Relaxed surfaces of Sc8InS4 (I4/m)

Miller indices refer to the conventional cell with roughly a = 12.2 Å, c = 3.6 Å. A slab's termination, or an adsorbate's site, needn't be the most stable one. Unless it was free, the lattice is the bulk crystal's, which may come from another functional.

A (100) slab (2 In, 8 S and 16 Sc atoms), relaxed in RPBE:
26
Lattice="3.6579 0 0 0 12.343 0 0 0 25.6886" pbc="T T F"
S 0 1.978 7.283
S 1.829 9.974 7.526
Sc 0 11.788 7.898
Sc 0 4.421 8.084
Sc 0 8.309 8.314
Sc 1.829 1.936 9.119
In 1.829 6.262 9.818
Sc 1.829 10.389 10.187
Sc 0 4.094 11.408
Sc 0 0.539 11.583
S 1.829 2.301 11.653
Sc 0 7.817 11.912
S 0 10.407 11.982
S 1.829 8.107 13.707
Sc 1.829 10.697 13.776
S 0 3.871 14.036
Sc 1.829 5.632 14.105
Sc 1.829 2.077 14.281
Sc 0 8.126 15.501
In 0 12.253 15.871
Sc 0 4.235 16.57
Sc 1.829 10.206 17.374
Sc 1.829 1.751 17.605
Sc 1.829 6.726 17.791
S 0 8.54 18.162
S 1.829 4.193 18.406

A (100) slab with N added as an adsorbate (4 In, 1 N, 16 S and 32 Sc atoms), relaxed in RPBE with the first 36 atoms held:
53
Lattice="7.3159 0 0 0 12.343 0 0 0 25.6886" pbc="T T F"
S 0 1.978 6.033
S 3.658 1.978 6.033
S 1.829 9.974 6.276
S 5.487 9.974 6.276
Sc 0 11.788 6.648
Sc 3.658 11.788 6.648
Sc 0 4.421 6.834
Sc 3.658 4.421 6.834
Sc 0 8.309 7.064
Sc 3.658 8.309 7.064
Sc 1.829 1.936 7.869
Sc 5.487 1.936 7.869
In 1.829 6.262 8.568
In 5.487 6.262 8.568
Sc 1.829 10.389 8.937
Sc 5.487 10.389 8.937
Sc 0 4.094 10.158
Sc 3.658 4.094 10.158
Sc 0 0.539 10.333
Sc 3.658 0.539 10.333
S 1.829 2.301 10.403
S 5.487 2.301 10.403
Sc 0 7.817 10.662
Sc 3.658 7.817 10.662
S 0 10.407 10.732
S 3.658 10.407 10.732
S 1.829 8.107 12.457
S 5.487 8.107 12.457
Sc 1.829 10.697 12.526
Sc 5.487 10.697 12.526
S 0 3.871 12.786
S 3.658 3.871 12.786
Sc 1.829 5.632 12.855
Sc 5.487 5.632 12.855
Sc 1.829 2.077 13.031
Sc 5.487 2.077 13.031
Sc 3.658 8.24 14.213
Sc 0 8.254 14.222
In 0 12.242 14.627
In 3.658 12.24 14.589
N 0 6.205 14.939
Sc 0 4.092 15.3
Sc 3.658 4.056 15.319
Sc 1.856 10.203 16.133
Sc 5.46 10.203 16.133
Sc 1.671 6.652 16.273
Sc 5.645 6.652 16.273
Sc 1.862 1.67 16.397
Sc 5.454 1.67 16.397
S 3.658 8.446 16.832
S 0 8.621 16.961
S 1.835 4.157 17.139
S 5.481 4.157 17.139

A (100) slab (4 In, 16 S and 32 Sc atoms), relaxed in RPBE with the first 36 atoms held:
52
Lattice="7.3159 0 0 0 12.343 0 0 0 25.6886" pbc="T T F"
S 0 1.978 6.033
S 3.658 1.978 6.033
S 1.829 9.974 6.276
S 5.487 9.974 6.276
Sc 0 11.788 6.648
Sc 3.658 11.788 6.648
Sc 0 4.421 6.834
Sc 3.658 4.421 6.834
Sc 0 8.309 7.064
Sc 3.658 8.309 7.064
Sc 1.829 1.936 7.869
Sc 5.487 1.936 7.869
In 1.829 6.262 8.568
In 5.487 6.262 8.568
Sc 1.829 10.389 8.937
Sc 5.487 10.389 8.937
Sc 0 4.094 10.158
Sc 3.658 4.094 10.158
Sc 0 0.539 10.333
Sc 3.658 0.539 10.333
S 1.829 2.301 10.403
S 5.487 2.301 10.403
Sc 0 7.817 10.662
Sc 3.658 7.817 10.662
S 0 10.407 10.732
S 3.658 10.407 10.732
S 1.829 8.107 12.457
S 5.487 8.107 12.457
Sc 1.829 10.697 12.526
Sc 5.487 10.697 12.526
S 0 3.871 12.786
S 3.658 3.871 12.786
Sc 1.829 5.632 12.855
Sc 5.487 5.632 12.855
Sc 1.829 2.077 13.031
Sc 5.487 2.077 13.031
Sc 0 8.119 14.252
Sc 3.658 8.122 14.252
In 0 12.252 14.621
In 3.658 12.252 14.622
Sc 0 4.244 15.321
Sc 3.658 4.243 15.321
Sc 1.829 10.207 16.124
Sc 5.487 10.206 16.124
Sc 1.829 1.753 16.354
Sc 5.487 1.753 16.354
Sc 1.828 6.727 16.545
Sc 5.488 6.727 16.545
S 0 8.543 16.912
S 3.658 8.541 16.91
S 1.83 4.195 17.158
S 5.486 4.195 17.158

A (100) slab with H added as an adsorbate (1 H, 4 In, 16 S and 32 Sc atoms), relaxed in RPBE with the first 36 atoms held:
53
Lattice="7.3159 0 0 0 12.343 0 0 0 25.6886" pbc="T T F"
S 0 1.978 6.033
S 3.658 1.978 6.033
S 1.829 9.974 6.276
S 5.487 9.974 6.276
Sc 0 11.788 6.648
Sc 3.658 11.788 6.648
Sc 0 4.421 6.834
Sc 3.658 4.421 6.834
Sc 0 8.309 7.064
Sc 3.658 8.309 7.064
Sc 1.829 1.936 7.869
Sc 5.487 1.936 7.869
In 1.829 6.262 8.568
In 5.487 6.262 8.568
Sc 1.829 10.389 8.937
Sc 5.487 10.389 8.937
Sc 0 4.094 10.158
Sc 3.658 4.094 10.158
Sc 0 0.539 10.333
Sc 3.658 0.539 10.333
S 1.829 2.301 10.403
S 5.487 2.301 10.403
Sc 0 7.817 10.662
Sc 3.658 7.817 10.662
S 0 10.407 10.732
S 3.658 10.407 10.732
S 1.829 8.107 12.457
S 5.487 8.107 12.457
Sc 1.829 10.697 12.526
Sc 5.487 10.697 12.526
S 0 3.871 12.786
S 3.658 3.871 12.786
Sc 1.829 5.632 12.855
Sc 5.487 5.632 12.855
Sc 1.829 2.077 13.031
Sc 5.487 2.077 13.031
Sc 3.658 8.136 14.245
Sc 0 8.165 14.242
In 0 12.207 14.565
In 3.658 12.258 14.615
Sc 3.658 4.222 15.318
Sc 0 4.125 15.401
Sc 1.835 10.223 16.123
Sc 5.481 10.223 16.123
Sc 1.794 1.72 16.349
Sc 5.522 1.72 16.349
Sc 1.834 6.741 16.516
Sc 5.482 6.741 16.516
H 0 2.402 16.556
S 0 8.548 16.901
S 3.658 8.555 16.905
S 1.899 4.267 17.17
S 5.417 4.267 17.17

A (100) slab with H added as an adsorbate (1 H, 4 In, 16 S and 32 Sc atoms), relaxed in RPBE with the first 36 atoms held:
53
Lattice="7.3159 0 0 0 12.343 0 0 0 25.6886" pbc="T T F"
S 0 1.978 6.033
S 3.658 1.978 6.033
S 1.829 9.974 6.276
S 5.487 9.974 6.276
Sc 0 11.788 6.648
Sc 3.658 11.788 6.648
Sc 0 4.421 6.834
Sc 3.658 4.421 6.834
Sc 0 8.309 7.064
Sc 3.658 8.309 7.064
Sc 1.829 1.936 7.869
Sc 5.487 1.936 7.869
In 1.829 6.262 8.568
In 5.487 6.262 8.568
Sc 1.829 10.389 8.937
Sc 5.487 10.389 8.937
Sc 0 4.094 10.158
Sc 3.658 4.094 10.158
Sc 0 0.539 10.333
Sc 3.658 0.539 10.333
S 1.829 2.301 10.403
S 5.487 2.301 10.403
Sc 0 7.817 10.662
Sc 3.658 7.817 10.662
S 0 10.407 10.732
S 3.658 10.407 10.732
S 1.829 8.107 12.457
S 5.487 8.107 12.457
Sc 1.829 10.697 12.526
Sc 5.487 10.697 12.526
S 0 3.871 12.786
S 3.658 3.871 12.786
Sc 1.829 5.632 12.855
Sc 5.487 5.632 12.855
Sc 1.829 2.077 13.031
Sc 5.487 2.077 13.031
Sc 0 8.121 14.246
Sc 3.658 8.104 14.248
In 0 12.215 14.534
In 3.658 0.047 14.701
Sc 3.658 4.236 15.323
Sc 0 4.292 15.318
Sc 1.84 10.21 16.071
Sc 5.476 10.21 16.071
Sc 1.609 1.7 16.481
Sc 5.707 1.7 16.481
Sc 1.825 6.751 16.536
Sc 5.491 6.751 16.536
S 0 8.575 16.898
S 3.658 8.554 16.903
S 1.838 4.224 17.118
S 5.477 4.224 17.118
H 0 1.511 17.603

A (100) slab with OH added as an adsorbate (1 H, 4 In, 1 O, 16 S and 32 Sc atoms), relaxed in RPBE with the first 36 atoms held:
54
Lattice="7.3159 0 0 0 12.343 0 0 0 25.6886" pbc="T T F"
S 0 1.978 6.033
S 3.658 1.978 6.033
S 1.829 9.974 6.276
S 5.487 9.974 6.276
Sc 0 11.788 6.648
Sc 3.658 11.788 6.648
Sc 0 4.421 6.834
Sc 3.658 4.421 6.834
Sc 0 8.309 7.064
Sc 3.658 8.309 7.064
Sc 1.829 1.936 7.869
Sc 5.487 1.936 7.869
In 1.829 6.262 8.568
In 5.487 6.262 8.568
Sc 1.829 10.389 8.937
Sc 5.487 10.389 8.937
Sc 0 4.094 10.158
Sc 3.658 4.094 10.158
Sc 0 0.539 10.333
Sc 3.658 0.539 10.333
S 1.829 2.301 10.403
S 5.487 2.301 10.403
Sc 0 7.817 10.662
Sc 3.658 7.817 10.662
S 0 10.407 10.732
S 3.658 10.407 10.732
S 1.829 8.107 12.457
S 5.487 8.107 12.457
Sc 1.829 10.697 12.526
Sc 5.487 10.697 12.526
S 0 3.871 12.786
S 3.658 3.871 12.786
Sc 1.829 5.632 12.855
Sc 5.487 5.632 12.855
Sc 1.829 2.077 13.031
Sc 5.487 2.077 13.031
Sc 0 8.116 14.243
Sc 3.658 8.105 14.244
In 0 12.215 14.552
In 3.658 0.044 14.686
Sc 3.657 4.21 15.329
Sc 0 4.299 15.311
Sc 1.844 10.204 16.062
Sc 5.472 10.204 16.062
Sc 1.627 1.645 16.524
Sc 5.689 1.645 16.524
Sc 1.824 6.751 16.527
Sc 5.492 6.751 16.527
S 3.658 8.548 16.899
S 0 8.576 16.895
S 1.84 4.227 17.125
S 5.476 4.227 17.124
O 0 1.558 17.871
H 0 2.328 18.469

A (100) slab with OH added as an adsorbate (1 H, 4 In, 1 O, 16 S and 32 Sc atoms), relaxed in RPBE with the first 36 atoms held:
54
Lattice="7.3159 0 0 0 12.343 0 0 0 25.6886" pbc="T T F"
S 0 1.978 6.033
S 3.658 1.978 6.033
S 1.829 9.974 6.276
S 5.487 9.974 6.276
Sc 0 11.788 6.648
Sc 3.658 11.788 6.648
Sc 0 4.421 6.834
Sc 3.658 4.421 6.834
Sc 0 8.309 7.064
Sc 3.658 8.309 7.064
Sc 1.829 1.936 7.869
Sc 5.487 1.936 7.869
In 1.829 6.262 8.568
In 5.487 6.262 8.568
Sc 1.829 10.389 8.937
Sc 5.487 10.389 8.937
Sc 0 4.094 10.158
Sc 3.658 4.094 10.158
Sc 0 0.539 10.333
Sc 3.658 0.539 10.333
S 1.829 2.301 10.403
S 5.487 2.301 10.403
Sc 0 7.817 10.662
Sc 3.658 7.817 10.662
S 0 10.407 10.732
S 3.658 10.407 10.732
S 1.829 8.107 12.457
S 5.487 8.107 12.457
Sc 1.829 10.697 12.526
Sc 5.487 10.697 12.526
S 0 3.871 12.786
S 3.658 3.871 12.786
Sc 1.829 5.632 12.855
Sc 5.487 5.632 12.855
Sc 1.829 2.077 13.031
Sc 5.487 2.077 13.031
Sc 3.675 8.134 14.251
Sc 7.298 8.134 14.251
In 0.002 12.26 14.557
In 3.656 12.26 14.557
Sc 0.014 4.222 15.332
Sc 3.643 4.222 15.332
Sc 5.487 10.209 16.053
Sc 5.487 1.762 16.297
Sc 1.829 10.419 16.381
Sc 1.829 6.693 16.529
Sc 1.829 1.489 16.568
Sc 5.487 6.763 16.553
S 0.02 8.572 16.909
S 3.638 8.572 16.909
S 1.829 4.079 17.139
S 5.487 4.218 17.138
O 1.829 12.067 17.759
H 1.829 11.985 18.724
